Relaxed structures from a DFT study of the etch step (*Ge)(*GeH)2GeH + H2O(g) + NH3(g) → (*Ge)(*GeH)2Ge(OH) + H2(g) + NH3(g) (H2O replacing H, with NH3 as the proton's relay) on Ge(110), with one H on each top Ge atom

They can include metastable forms, forms that only their symmetry keeps from distorting, and reference structures, such as a clean host or a free molecule. Many lattices were held, and may come from another functional. Learned potentials proposed many of the starting structures, and made any amorphous part.

A slab (60 Ge and 24 H atoms), relaxed in r2SCAN+rVV10 with the first 24 atoms held:
84
Lattice="11.9997 0 0 0 11.3135 0 0 0 27.5" pbc="T T F"
H 2 0.518 6
H 6 0.518 6
H 10 0.518 6
H 0 3.724 6
H 4 3.724 6
H 8 3.724 6
H 2 6.175 6
H 6 6.175 6
H 10 6.175 6
H 0 9.381 6
H 4 9.381 6
H 8 9.381 6
Ge 2 1.414 7.253
Ge 6 1.414 7.253
Ge 10 1.414 7.253
Ge 0 2.828 7.253
Ge 4 2.828 7.253
Ge 8 2.828 7.253
Ge 2 7.071 7.253
Ge 6 7.071 7.253
Ge 10 7.071 7.253
Ge 0 8.485 7.253
Ge 4 8.485 7.253
Ge 8 8.485 7.253
Ge 2 0 9.238
Ge 6 0 9.238
Ge 9.999 0 9.237
Ge 3.996 4.245 9.235
Ge 7.997 4.246 9.234
Ge 11.998 4.244 9.237
Ge 1.997 5.658 9.239
Ge 5.997 5.657 9.237
Ge 9.998 5.657 9.238
Ge -0.001 9.901 9.234
Ge 4 9.901 9.235
Ge 8 9.901 9.237
Ge 1.997 1.411 11.235
Ge 5.997 1.414 11.232
Ge 9.996 1.411 11.234
Ge 3.995 2.831 11.231
Ge 7.998 2.831 11.229
Ge 11.996 2.829 11.233
Ge 2 7.067 11.236
Ge 5.999 7.066 11.235
Ge 10 7.067 11.235
Ge 0 8.485 11.229
Ge 4 8.484 11.231
Ge 8 8.484 11.232
Ge 0 4.239 13.233
Ge 4 4.236 13.235
Ge 8.001 4.237 13.232
Ge 2.002 5.654 13.235
Ge 6 5.652 13.234
Ge 10 5.655 13.234
Ge 0 9.895 13.228
Ge 4.001 9.894 13.231
Ge 8 9.894 13.232
Ge 2.001 11.31 13.232
Ge 6.001 11.31 13.226
Ge 10 11.311 13.232
Ge 2.001 1.42 15.214
Ge 6.002 1.419 15.205
Ge 10.003 1.422 15.213
Ge 0.003 2.809 15.211
Ge 4.003 2.805 15.213
Ge 8.001 2.806 15.209
Ge 2.005 7.084 15.212
Ge 6.004 7.081 15.214
Ge 10.004 7.086 15.211
Ge 0.005 8.471 15.208
Ge 4.006 8.47 15.212
Ge 8.003 8.47 15.214
H 1.999 0.513 16.47
H 6.004 0.516 16.457
H 10.003 0.516 16.47
H 0.004 3.714 16.469
H 4.006 3.708 16.471
H 7.997 3.71 16.467
H 2.003 6.18 16.471
H 6.003 6.175 16.471
H 10.005 6.181 16.468
H 0.004 9.376 16.465
H 4.006 9.376 16.469
H 8.003 9.377 16.471

A slab (60 Ge, 29 H, 1 N and 1 O atoms), relaxed in r2SCAN+rVV10 with the first 24 atoms held:
91
Lattice="11.9997 0 0 0 11.3135 0 0 0 27.5" pbc="T T F"
H 2 0.518 6
H 6 0.518 6
H 10 0.518 6
H 0 3.724 6
H 4 3.724 6
H 8 3.724 6
H 2 6.175 6
H 6 6.175 6
H 10 6.175 6
H 0 9.381 6
H 4 9.381 6
H 8 9.381 6
Ge 2 1.414 7.253
Ge 6 1.414 7.253
Ge 10 1.414 7.253
Ge 0 2.828 7.253
Ge 4 2.828 7.253
Ge 8 2.828 7.253
Ge 2 7.071 7.253
Ge 6 7.071 7.253
Ge 10 7.071 7.253
Ge 0 8.485 7.253
Ge 4 8.485 7.253
Ge 8 8.485 7.253
Ge 5.997 -0.001 9.236
Ge 9.999 0 9.237
Ge 0.001 4.243 9.238
Ge 4 4.243 9.238
Ge 8 4.246 9.233
Ge 2.001 5.657 9.239
Ge 5.999 5.656 9.238
Ge 10 5.657 9.236
Ge 3.999 9.898 9.237
Ge 7.998 9.901 9.235
Ge 11.998 9.9 9.236
Ge 1.999 11.312 9.238
Ge 1.999 1.409 11.235
Ge 5.998 1.41 11.228
Ge 9.997 1.413 11.232
Ge -0.001 2.827 11.234
Ge 3.999 2.828 11.234
Ge 7.996 2.83 11.226
Ge 2.001 7.063 11.24
Ge 5.999 7.062 11.239
Ge 9.996 7.065 11.233
Ge -0.001 8.481 11.23
Ge 4.001 8.482 11.233
Ge 7.996 8.486 11.231
Ge 6.005 0.026 13.242
Ge 9.999 0 13.23
Ge 4.003 4.225 13.246
Ge 7.998 4.221 13.238
Ge 11.998 4.236 13.236
Ge 2.004 5.647 13.239
Ge 6.003 5.645 13.238
Ge 9.992 5.646 13.227
Ge 4.014 9.906 13.225
Ge 7.994 9.905 13.225
Ge 11.997 9.894 13.227
Ge 2.001 11.304 13.231
Ge 1.994 1.423 15.205
Ge 6.013 1.423 15.249
Ge 9.993 1.419 15.216
Ge 4.005 2.795 15.232
Ge 8.002 2.815 15.236
Ge 11.992 2.807 15.214
Ge 2 7.088 15.21
Ge 6.004 7.084 15.212
Ge 9.993 7.077 15.204
Ge 4.004 8.473 15.201
Ge 8 8.476 15.203
Ge 11.993 8.464 15.204
H 6.021 0.443 16.433
H 1.973 0.502 16.458
H 10.006 0.507 16.468
H 0.003 3.712 16.473
H 3.963 3.717 16.476
H 8.037 3.749 16.463
H 2.006 6.191 16.475
H 6.001 6.185 16.477
H 9.985 6.178 16.466
H 4.004 9.376 16.466
H 8.002 9.374 16.466
H 11.988 9.366 16.465
H 3.937 0.202 17.862
O 6.191 2.599 18.23
H 5.416 2.025 18.43
H 5.88 3.498 18.364
N 4.104 0.717 18.721
H 3.195 1.002 19.069
H 4.482 0.054 19.39

A slab (60 Ge, 29 H, 1 N and 1 O atoms), relaxed in r2SCAN+rVV10 with the first 24 atoms held:
91
Lattice="11.9997 0 0 0 11.3135 0 0 0 27.5" pbc="T T F"
H 2 0.518 6
H 6 0.518 6
H 10 0.518 6
H 0 3.724 6
H 4 3.724 6
H 8 3.724 6
H 2 6.175 6
H 6 6.175 6
H 10 6.175 6
H 0 9.381 6
H 4 9.381 6
H 8 9.381 6
Ge 2 1.414 7.253
Ge 6 1.414 7.253
Ge 10 1.414 7.253
Ge 0 2.828 7.253
Ge 4 2.828 7.253
Ge 8 2.828 7.253
Ge 2 7.071 7.253
Ge 6 7.071 7.253
Ge 10 7.071 7.253
Ge 0 8.485 7.253
Ge 4 8.485 7.253
Ge 8 8.485 7.253
Ge 2.001 0.001 9.237
Ge 10.001 -0.001 9.239
Ge 0.002 4.245 9.237
Ge 4.001 4.244 9.238
Ge 8.002 4.245 9.237
Ge 2.002 5.657 9.238
Ge 6.001 5.656 9.238
Ge 10.002 5.657 9.237
Ge 0.003 9.901 9.236
Ge 3.999 9.899 9.238
Ge 8 9.899 9.236
Ge 6 11.311 9.234
Ge 2.003 1.412 11.232
Ge 6.001 1.414 11.223
Ge 10.004 1.414 11.234
Ge 0.004 2.832 11.233
Ge 4.002 2.829 11.234
Ge 8.003 2.83 11.233
Ge 2.007 7.058 11.242
Ge 5.997 7.061 11.242
Ge 10.007 7.067 11.234
Ge 0.008 8.483 11.231
Ge 4.001 8.484 11.235
Ge 8.002 8.477 11.229
Ge 2.001 0.01 13.235
Ge 5.995 0 13.218
Ge 10.004 -0.001 13.23
Ge 0.007 4.236 13.239
Ge 8.003 4.245 13.231
Ge 2.017 5.638 13.242
Ge 5.989 5.642 13.242
Ge 10.007 5.656 13.232
Ge 0.006 9.897 13.228
Ge 3.995 9.897 13.234
Ge 8.001 9.902 13.218
Ge 4.006 4.192 13.267
Ge 1.985 1.399 15.242
Ge 6.004 1.433 15.2
Ge 10.002 1.425 15.211
Ge 0.003 2.806 15.218
Ge 8.011 2.822 15.214
Ge 2.004 7.076 15.216
Ge 5.99 7.082 15.216
Ge 10.004 7.085 15.212
Ge 0.006 8.468 15.207
Ge 3.994 8.478 15.22
Ge 7.996 8.462 15.19
Ge 3.978 2.789 15.293
H 1.923 0.441 16.451
H 9.994 0.514 16.466
H 8.013 3.724 16.474
H 11.989 3.712 16.474
H 3.994 3.765 16.485
H 1.997 6.174 16.476
H 6.004 6.189 16.482
H 9.992 6.183 16.472
H 3.997 9.388 16.471
H 8.002 9.376 16.453
H 11.998 9.376 16.462
H 6.72 10.995 16.591
O 6.012 0.337 16.654
H 4.561 0.827 18.029
N 3.828 1.441 18.377
H 1.881 8.857 18.395
H 3.147 0.86 18.854
H 2.098 8.309 18.852
H 4.252 2.031 19.085

A slab (60 Ge, 29 H, 1 N and 1 O atoms), relaxed in r2SCAN+rVV10 with the first 24 atoms held:
91
Lattice="11.9997 0 0 0 11.3135 0 0 0 27.5" pbc="T T F"
H 2 0.518 6
H 6 0.518 6
H 10 0.518 6
H 0 3.724 6
H 4 3.724 6
H 8 3.724 6
H 2 6.175 6
H 6 6.175 6
H 10 6.175 6
H 0 9.381 6
H 4 9.381 6
H 8 9.381 6
Ge 2 1.414 7.253
Ge 6 1.414 7.253
Ge 10 1.414 7.253
Ge 0 2.828 7.253
Ge 4 2.828 7.253
Ge 8 2.828 7.253
Ge 2 7.071 7.253
Ge 6 7.071 7.253
Ge 10 7.071 7.253
Ge 0 8.485 7.253
Ge 4 8.485 7.253
Ge 8 8.485 7.253
Ge 2.002 0.002 9.24
Ge 5.999 -0.001 9.235
Ge 9.998 0.001 9.237
Ge 3.999 4.244 9.239
Ge 7.996 4.242 9.237
Ge 11.998 4.242 9.236
Ge 1.998 5.655 9.236
Ge 5.998 5.658 9.238
Ge 9.998 5.654 9.235
Ge 0 9.904 9.235
Ge 3.999 9.9 9.235
Ge 7.999 9.9 9.236
Ge 2.004 1.414 11.237
Ge 6.001 1.409 11.232
Ge 9.998 1.412 11.234
Ge 0 2.825 11.231
Ge 4.005 2.832 11.239
Ge 7.998 2.832 11.236
Ge 2 7.063 11.232
Ge 6 7.063 11.238
Ge 10 7.066 11.23
Ge 0.001 8.484 11.228
Ge 4 8.481 11.225
Ge 7.999 8.483 11.229
Ge 0 4.236 13.227
Ge 4.013 4.245 13.243
Ge 7.993 4.252 13.231
Ge 2.002 5.648 13.231
Ge 10.001 5.656 13.229
Ge 0.001 9.892 13.23
Ge 3.999 9.88 13.227
Ge 8.003 9.885 13.232
Ge 2.004 11.304 13.228
Ge 6 11.296 13.219
Ge 10 11.306 13.227
Ge 6.001 5.684 13.261
Ge 2.004 1.422 15.204
Ge 6.013 1.413 15.19
Ge 10.003 1.419 15.205
Ge 0.002 2.808 15.206
Ge 4.012 2.8 15.216
Ge 8.006 2.81 15.2
Ge 1.996 7.076 15.206
Ge 9.992 7.084 15.206
Ge 3.989 8.469 15.216
Ge 8.001 8.483 15.229
Ge 11.997 8.462 15.206
Ge 5.999 7.104 15.262
H 6.036 0.497 16.435
H 3.925 9.418 16.431
H 1.995 0.516 16.468
H 9.999 0.519 16.467
H 0.005 3.708 16.468
H 4.018 3.685 16.49
H 7.995 3.697 16.47
H 1.992 6.17 16.463
H 6.001 6.156 16.48
H 10.003 6.174 16.461
H 0.003 9.366 16.466
H 8.049 9.408 16.466
O 5.768 8.524 18.183
H 3.545 10.93 18.202
H 4.919 0.453 18.422
H 5.327 9.363 18.45
N 4.387 10.974 18.768
H 6.384 8.328 18.894
H 4.095 11.199 19.713

A slab (60 Ge, 29 H, 1 N and 1 O atoms), relaxed in r2SCAN+rVV10 with the first 24 atoms held:
91
Lattice="11.9997 0 0 0 11.3135 0 0 0 27.5" pbc="T T F"
H 2 0.518 6
H 6 0.518 6
H 10 0.518 6
H 0 3.724 6
H 4 3.724 6
H 8 3.724 6
H 2 6.175 6
H 6 6.175 6
H 10 6.175 6
H 0 9.381 6
H 4 9.381 6
H 8 9.381 6
Ge 2 1.414 7.253
Ge 6 1.414 7.253
Ge 10 1.414 7.253
Ge 0 2.828 7.253
Ge 4 2.828 7.253
Ge 8 2.828 7.253
Ge 2 7.071 7.253
Ge 6 7.071 7.253
Ge 10 7.071 7.253
Ge 0 8.485 7.253
Ge 4 8.485 7.253
Ge 8 8.485 7.253
Ge 2 -0.001 9.236
Ge 5.998 0 9.236
Ge 10 -0.001 9.239
Ge 0 4.247 9.234
Ge 4 4.246 9.237
Ge 7.999 4.243 9.238
Ge 2 5.658 9.238
Ge 6 5.657 9.238
Ge 9.999 5.657 9.237
Ge 0.001 9.899 9.237
Ge 3.999 9.898 9.236
Ge 7.998 9.9 9.236
Ge 2.002 1.416 11.229
Ge 5.997 1.411 11.23
Ge 9.999 1.414 11.233
Ge 0 2.831 11.228
Ge 4.001 2.833 11.236
Ge 7.997 2.83 11.234
Ge 1.998 7.06 11.241
Ge 5.995 7.06 11.242
Ge 9.997 7.066 11.236
Ge 3.995 8.48 11.229
Ge 7.995 8.48 11.228
Ge 11.998 8.482 11.233
Ge 2.001 0.01 13.23
Ge 6.001 0.003 13.227
Ge 0 4.234 13.234
Ge 7.999 4.237 13.237
Ge 2.009 5.638 13.237
Ge 5.99 5.643 13.243
Ge 10 5.652 13.233
Ge 0.006 9.901 13.225
Ge 3.999 9.904 13.216
Ge 8 9.901 13.22
Ge 10.003 11.312 13.228
Ge 4.002 4.203 13.267
Ge 2.003 1.408 15.23
Ge 6.012 1.408 15.217
Ge 10.003 1.423 15.209
Ge 0.008 2.801 15.209
Ge 8 2.805 15.21
Ge 1.998 7.079 15.206
Ge 5.998 7.09 15.213
Ge 10.003 7.088 15.208
Ge 0.003 8.475 15.203
Ge 3.992 8.475 15.192
Ge 8.002 8.475 15.2
Ge 4.009 2.781 15.269
H 6.08 0.462 16.426
H 3.97 9.392 16.446
H 1.953 0.475 16.462
H 10 0.513 16.466
H 4.013 3.721 16.493
H 8.002 3.707 16.469
H 11.998 3.71 16.465
H 2.006 6.19 16.475
H 5.996 6.201 16.483
H 9.999 6.189 16.471
H 0.006 9.374 16.466
H 8.005 9.38 16.463
H 5.532 9.586 18.013
O 4.22 1.292 18.198
H 4.712 0.477 18.445
H 6.751 10.51 18.563
N 5.782 10.259 18.732
H 3.474 1.325 18.803
H 5.755 9.768 19.619

A slab (60 Ge, 29 H, 1 N and 1 O atoms), relaxed in r2SCAN+rVV10 with the first 24 atoms held:
91
Lattice="11.9997 0 0 0 11.3135 0 0 0 27.5" pbc="T T F"
H 2 0.518 6
H 6 0.518 6
H 10 0.518 6
H 0 3.724 6
H 4 3.724 6
H 8 3.724 6
H 2 6.175 6
H 6 6.175 6
H 10 6.175 6
H 0 9.381 6
H 4 9.381 6
H 8 9.381 6
Ge 2 1.414 7.253
Ge 6 1.414 7.253
Ge 10 1.414 7.253
Ge 0 2.828 7.253
Ge 4 2.828 7.253
Ge 8 2.828 7.253
Ge 2 7.071 7.253
Ge 6 7.071 7.253
Ge 10 7.071 7.253
Ge 0 8.485 7.253
Ge 4 8.485 7.253
Ge 8 8.485 7.253
Ge 2.002 0.001 9.239
Ge 10.002 0 9.238
Ge -0.001 4.245 9.236
Ge 3.997 4.243 9.24
Ge 7.998 4.247 9.234
Ge 1.999 5.657 9.239
Ge 5.996 5.657 9.238
Ge 9.999 5.657 9.237
Ge 0.004 9.9 9.237
Ge 4 9.899 9.236
Ge 8.001 9.901 9.234
Ge 6 11.311 9.234
Ge 2.001 1.412 11.235
Ge 5.999 1.411 11.225
Ge 9.999 1.412 11.235
Ge -0.001 2.828 11.229
Ge 4.001 2.829 11.238
Ge 7.998 2.831 11.229
Ge 1.998 7.058 11.243
Ge 5.994 7.061 11.24
Ge 10 7.067 11.235
Ge 0.001 8.483 11.233
Ge 3.995 8.48 11.228
Ge 7.996 8.479 11.226
Ge 1.999 0.009 13.239
Ge 6.001 0.006 13.225
Ge 7.996 4.237 13.233
Ge 11.996 4.232 13.233
Ge 2.008 5.631 13.235
Ge 5.985 5.64 13.239
Ge 9.997 5.651 13.231
Ge 0.005 9.895 13.231
Ge 3.998 9.905 13.215
Ge 7.997 9.898 13.219
Ge 10.002 11.308 13.23
Ge 4 4.196 13.27
Ge 2.002 1.41 15.239
Ge 6.016 1.405 15.218
Ge 10.006 1.421 15.208
Ge 0.008 2.805 15.212
Ge 8.004 2.804 15.205
Ge 1.992 7.065 15.208
Ge 5.997 7.078 15.219
Ge 10.003 7.078 15.211
Ge 0.002 8.467 15.21
Ge 3.987 8.458 15.18
Ge 8.002 8.463 15.195
Ge 4.012 2.777 15.279
H 6.086 0.46 16.429
H 3.942 9.385 16.431
H 1.945 0.47 16.464
H 9.999 0.513 16.465
H 4.018 3.74 16.485
H 8.003 3.708 16.464
H 11.993 3.716 16.466
H 2.009 6.179 16.478
H 5.993 6.189 16.488
H 9.993 6.178 16.472
H 0.006 9.364 16.473
H 8.019 9.378 16.454
H 5.231 9.564 17.764
H 6.691 9.83 18.085
N 4.167 1.333 18.359
H 4.755 0.517 18.526
O 5.808 9.89 18.468
H 4.631 2.119 18.803
H 3.309 1.182 18.881

A slab (60 Ge, 29 H, 1 N and 1 O atoms), relaxed in r2SCAN+rVV10 with the first 24 atoms held:
91
Lattice="11.9997 0 0 0 11.3135 0 0 0 27.5" pbc="T T F"
H 2 0.518 6
H 6 0.518 6
H 10 0.518 6
H 0 3.724 6
H 4 3.724 6
H 8 3.724 6
H 2 6.175 6
H 6 6.175 6
H 10 6.175 6
H 0 9.381 6
H 4 9.381 6
H 8 9.381 6
Ge 2 1.414 7.253
Ge 6 1.414 7.253
Ge 10 1.414 7.253
Ge 0 2.828 7.253
Ge 4 2.828 7.253
Ge 8 2.828 7.253
Ge 2 7.071 7.253
Ge 6 7.071 7.253
Ge 10 7.071 7.253
Ge 0 8.485 7.253
Ge 4 8.485 7.253
Ge 8 8.485 7.253
Ge 9.999 0 9.238
Ge -0.001 4.244 9.237
Ge 3.998 4.243 9.239
Ge 8 4.246 9.234
Ge 2 5.657 9.238
Ge 5.999 5.656 9.239
Ge 10 5.658 9.237
Ge -0.001 9.901 9.235
Ge 4 9.898 9.238
Ge 7.999 9.9 9.236
Ge 2 11.312 9.237
Ge 5.998 11.312 9.235
Ge 1.998 1.41 11.234
Ge 5.998 1.41 11.228
Ge 9.994 1.411 11.235
Ge 3.998 2.827 11.234
Ge 7.994 2.83 11.228
Ge 11.996 2.826 11.231
Ge 2.002 7.064 11.239
Ge 6.002 7.061 11.24
Ge 9.999 7.065 11.236
Ge 0.001 8.482 11.229
Ge 4.003 8.483 11.235
Ge 8 8.485 11.233
Ge 6.004 0.026 13.24
Ge 4 4.22 13.247
Ge 7.996 4.218 13.242
Ge 11.997 4.237 13.233
Ge 2.004 5.644 13.235
Ge 6 5.642 13.239
Ge 9.99 5.646 13.23
Ge 4.013 9.906 13.226
Ge 7.991 9.901 13.229
Ge 11.995 9.895 13.226
Ge 2 11.303 13.227
Ge 9.995 11.311 13.233
Ge 1.991 1.423 15.199
Ge 6.009 1.42 15.248
Ge 9.99 1.421 15.217
Ge 4.003 2.794 15.238
Ge 7.997 2.814 15.242
Ge 11.989 2.808 15.21
Ge 2.002 7.083 15.207
Ge 6.003 7.08 15.213
Ge 9.998 7.079 15.204
Ge 4.004 8.471 15.201
Ge 8 8.471 15.208
Ge 11.998 8.465 15.201
H 6.02 0.428 16.423
H 1.959 0.498 16.45
H 10.007 0.51 16.47
H 0.005 3.709 16.471
H 3.963 3.715 16.482
H 8.029 3.747 16.471
H 2.005 6.188 16.472
H 5.998 6.18 16.477
H 10.005 6.18 16.466
H 4 9.372 16.468
H 8.001 9.37 16.471
H 11.994 9.366 16.463
H 3.411 0.483 18.015
O 6.117 2.506 18.229
H 5.394 1.873 18.446
H 5.779 3.37 18.477
H 4.695 10.942 18.527
N 4.17 0.482 18.692
H 3.747 0.395 19.61

A slab (60 Ge, 24 H and 1 O atoms), relaxed in r2SCAN+rVV10 with the first 24 atoms held:
85
Lattice="11.9997 0 0 0 11.3135 0 0 0 27.5" pbc="T T F"
H 2 0.518 6
H 6 0.518 6
H 10 0.518 6
H 0 3.724 6
H 4 3.724 6
H 8 3.724 6
H 2 6.175 6
H 6 6.175 6
H 10 6.175 6
H 0 9.381 6
H 4 9.381 6
H 8 9.381 6
Ge 2 1.414 7.253
Ge 6 1.414 7.253
Ge 10 1.414 7.253
Ge 0 2.828 7.253
Ge 4 2.828 7.253
Ge 8 2.828 7.253
Ge 2 7.071 7.253
Ge 6 7.071 7.253
Ge 10 7.071 7.253
Ge 0 8.485 7.253
Ge 4 8.485 7.253
Ge 8 8.485 7.253
Ge 2 0 9.238
Ge 10.001 0.001 9.239
Ge 3.996 4.244 9.238
Ge 7.996 4.242 9.237
Ge 11.996 4.244 9.236
Ge 1.996 5.658 9.239
Ge 5.997 5.657 9.238
Ge 9.996 5.656 9.238
Ge 0 9.901 9.237
Ge 4 9.9 9.235
Ge 8.003 9.9 9.239
Ge 6.002 11.311 9.235
Ge 2.002 1.412 11.235
Ge 6.001 1.411 11.231
Ge 10.001 1.41 11.238
Ge 0.002 2.829 11.232
Ge 4.002 2.83 11.235
Ge 8.002 2.828 11.234
Ge 2 7.071 11.235
Ge 6.004 7.067 11.237
Ge 10.001 7.066 11.234
Ge -0.001 8.487 11.234
Ge 4.002 8.484 11.23
Ge 8.003 8.487 11.237
Ge 10.001 0.003 13.242
Ge 0.004 4.237 13.234
Ge 4.003 4.24 13.238
Ge 8.002 4.237 13.235
Ge 2.003 5.659 13.235
Ge 6.004 5.657 13.238
Ge 10.004 5.653 13.231
Ge -0.001 9.895 13.238
Ge 4.003 9.899 13.228
Ge 8.006 9.891 13.243
Ge 2.001 11.312 13.233
Ge 6.008 11.308 13.23
Ge 1.998 1.424 15.214
Ge 6.015 1.444 15.205
Ge 10.006 1.423 15.227
Ge 0.002 2.814 15.217
Ge 3.992 2.818 15.228
Ge 8.018 2.822 15.228
Ge 2.001 7.083 15.22
Ge 6.014 7.083 15.22
Ge 10.005 7.072 15.215
Ge 0 8.467 15.218
Ge 4.008 8.464 15.202
Ge 8.014 8.469 15.227
H 1.994 0.512 16.468
H 10.011 0.516 16.481
H 0.01 3.721 16.473
H 3.981 3.726 16.482
H 8.011 3.736 16.479
H 2.01 6.176 16.476
H 5.997 6.175 16.475
H 10.014 6.16 16.468
H 4.008 9.384 16.46
H 8.017 9.374 16.481
H 11.998 9.371 16.475
O 6.15 0.425 16.692
H 5.459 11.065 16.725

A slab (60 Ge, 24 H and 1 O atoms), relaxed in r2SCAN+rVV10 with the first 24 atoms held:
85
Lattice="11.9997 0 0 0 11.3135 0 0 0 27.5" pbc="T T F"
H 2 0.518 6
H 6 0.518 6
H 10 0.518 6
H 0 3.724 6
H 4 3.724 6
H 8 3.724 6
H 2 6.175 6
H 6 6.175 6
H 10 6.175 6
H 0 9.381 6
H 4 9.381 6
H 8 9.381 6
Ge 2 1.414 7.253
Ge 6 1.414 7.253
Ge 10 1.414 7.253
Ge 0 2.828 7.253
Ge 4 2.828 7.253
Ge 8 2.828 7.253
Ge 2 7.071 7.253
Ge 6 7.071 7.253
Ge 10 7.071 7.253
Ge 0 8.485 7.253
Ge 4 8.485 7.253
Ge 8 8.485 7.253
Ge 2 0 9.238
Ge 10 0.001 9.239
Ge 3.996 4.245 9.237
Ge 7.995 4.242 9.237
Ge 11.995 4.244 9.236
Ge 1.995 5.658 9.239
Ge 5.997 5.657 9.239
Ge 9.996 5.656 9.238
Ge -0.001 9.901 9.237
Ge 4 9.9 9.235
Ge 8.002 9.9 9.238
Ge 6.001 11.31 9.233
Ge 2.001 1.412 11.235
Ge 5.999 1.411 11.227
Ge 10 1.411 11.238
Ge 0.001 2.828 11.232
Ge 4.001 2.831 11.234
Ge 7.999 2.828 11.234
Ge 1.997 7.071 11.235
Ge 6.002 7.067 11.238
Ge 9.999 7.066 11.234
Ge 4 8.484 11.231
Ge 8.002 8.487 11.236
Ge 11.996 8.487 11.234
Ge 9.998 0.003 13.241
Ge 0.002 4.235 13.235
Ge 4 4.241 13.237
Ge 7.999 4.234 13.237
Ge 2 5.658 13.234
Ge 6.002 5.657 13.238
Ge 10.001 5.65 13.231
Ge 4.001 9.898 13.227
Ge 8.003 9.893 13.241
Ge 11.997 9.895 13.238
Ge 1.999 11.312 13.234
Ge 6.003 11.31 13.224
Ge 1.996 1.423 15.216
Ge 6.007 1.44 15.2
Ge 10.003 1.421 15.227
Ge -0.001 2.812 15.218
Ge 3.989 2.819 15.224
Ge 8.013 2.817 15.23
Ge 1.998 7.082 15.219
Ge 6.012 7.084 15.22
Ge 10 7.071 15.213
Ge 4.005 8.463 15.202
Ge 8.011 8.472 15.225
Ge 11.996 8.466 15.216
H 1.996 0.512 16.47
H 10.011 0.513 16.481
H 0.008 3.719 16.474
H 3.984 3.724 16.48
H 8.004 3.73 16.481
H 2.008 6.175 16.475
H 5.996 6.176 16.475
H 10.009 6.162 16.467
H 4.002 9.382 16.461
H 8.016 9.376 16.48
H 11.995 9.368 16.474
O 6.121 0.401 16.675
H 5.421 11.048 16.689

A slab (60 Ge, 24 H and 1 O atoms), relaxed in r2SCAN+rVV10 with the first 24 atoms held:
85
Lattice="11.9997 0 0 0 11.3135 0 0 0 27.5" pbc="T T F"
H 2 0.518 6
H 6 0.518 6
H 10 0.518 6
H 0 3.724 6
H 4 3.724 6
H 8 3.724 6
H 2 6.175 6
H 6 6.175 6
H 10 6.175 6
H 0 9.381 6
H 4 9.381 6
H 8 9.381 6
Ge 2 1.414 7.253
Ge 6 1.414 7.253
Ge 10 1.414 7.253
Ge 0 2.828 7.253
Ge 4 2.828 7.253
Ge 8 2.828 7.253
Ge 2 7.071 7.253
Ge 6 7.071 7.253
Ge 10 7.071 7.253
Ge 0 8.485 7.253
Ge 4 8.485 7.253
Ge 8 8.485 7.253
Ge 2 0.001 9.238
Ge 9.999 0.001 9.238
Ge 3.997 4.245 9.237
Ge 7.996 4.243 9.236
Ge 11.996 4.243 9.236
Ge 1.996 5.657 9.238
Ge 5.997 5.657 9.239
Ge 9.997 5.656 9.237
Ge -0.001 9.903 9.236
Ge 3.998 9.899 9.237
Ge 8.001 9.901 9.237
Ge 5.999 11.31 9.233
Ge 2.001 1.411 11.237
Ge 5.999 1.41 11.226
Ge 9.999 1.41 11.236
Ge -0.001 2.827 11.232
Ge 4 2.83 11.233
Ge 7.999 2.828 11.231
Ge 1.997 7.07 11.232
Ge 5.999 7.07 11.236
Ge 10.001 7.068 11.232
Ge 3.997 8.486 11.235
Ge 8.001 8.487 11.234
Ge 11.998 8.489 11.232
Ge 0.001 4.238 13.229
Ge 4.001 4.248 13.23
Ge 7.998 4.244 13.228
Ge 1.997 5.659 13.23
Ge 6.001 5.666 13.241
Ge 10.002 5.655 13.228
Ge 0 9.893 13.238
Ge 3.994 9.887 13.243
Ge 8.006 9.89 13.241
Ge 2 11.311 13.236
Ge 6 11.293 13.212
Ge 10.002 11.312 13.236
Ge 1.996 1.424 15.216
Ge 6.001 1.431 15.164
Ge 10.008 1.424 15.218
Ge 0.003 2.817 15.213
Ge 3.99 2.818 15.211
Ge 8.013 2.817 15.212
Ge 2.003 7.076 15.214
Ge 6 7.091 15.224
Ge 9.995 7.074 15.21
Ge 3.995 8.472 15.231
Ge 8.004 8.473 15.228
Ge 11.998 8.457 15.212
O 5.997 0.238 16.531
H 1.994 0.521 16.475
H 10.009 0.52 16.476
H 0.003 3.723 16.47
H 4.002 3.718 16.474
H 8 3.72 16.473
H 1.995 6.161 16.465
H 6.002 6.174 16.474
H 10.005 6.161 16.462
H 3.978 9.378 16.483
H 8.025 9.377 16.481
H 11.997 9.363 16.47
H 6.016 0.679 17.389
